Relaxed structures from a DFT study of the aqueous oxidation of the In-N bond of InCl2(H2O)-NH2 (a cluster model of InN) by Br2; 3 further explicit waters

They can include metastable forms and fragments. Learned potentials proposed many of the starting structures.

The reactants' complex (2 Br, 2 Cl, 10 H, 1 In, 1 N and 4 O atoms, singlet), relaxed in B3LYP-D4 in a continuum of water:
20
pbc="F F F"
O 1.164 -0.402 -2.003
In 1.628 -0.642 0.005
Cl 2.649 -2.91 -0.136
Cl 3.452 0.559 1.045
N 0.002 -1.35 1.352
Br -0.145 3.484 4.737
Br 0.128 2.478 2.604
O 0.369 1.364 0.252
O -1.413 -1.039 -2.242
O -2.089 0.733 -0.335
H -0.154 -2.357 1.244
H 1.711 -1.002 -2.534
H -0.889 -0.878 1.162
H 0.233 -1.184 2.337
H -0.594 1.211 -0.023
H 0.71 2.064 -0.331
H -0.435 -0.823 -2.224
H -1.706 -0.841 -3.143
H -2.662 1.437 -0.675
H -1.959 0.098 -1.092

The products' complex (2 Br, 2 Cl, 10 H, 1 In, 1 N and 4 O atoms, singlet), relaxed in B3LYP-D4 in a continuum of water:
20
pbc="F F F"
O 0.125 -1.858 -0.656
In 1.809 1.749 -1.946
Cl 2.39 -0.498 -2.645
Cl -0.507 2.112 -2.579
N -2.14 0.471 -0.188
Br 3.269 3.417 -3.191
Br 2.031 1.987 0.577
O 1.203 -1.301 1.818
O -2.216 -0.775 -0.815
O -1.086 0.174 2.306
H -1.731 0.386 0.795
H 0.54 -1.698 0.225
H -3.097 0.841 -0.119
H -1.58 1.133 -0.759
H 1.986 -0.731 1.731
H 1.48 -2.033 2.393
H -1.283 -1.181 -0.754
H 0.756 -1.489 -1.301
H -0.271 -0.375 2.223
H -1.678 -0.332 2.883
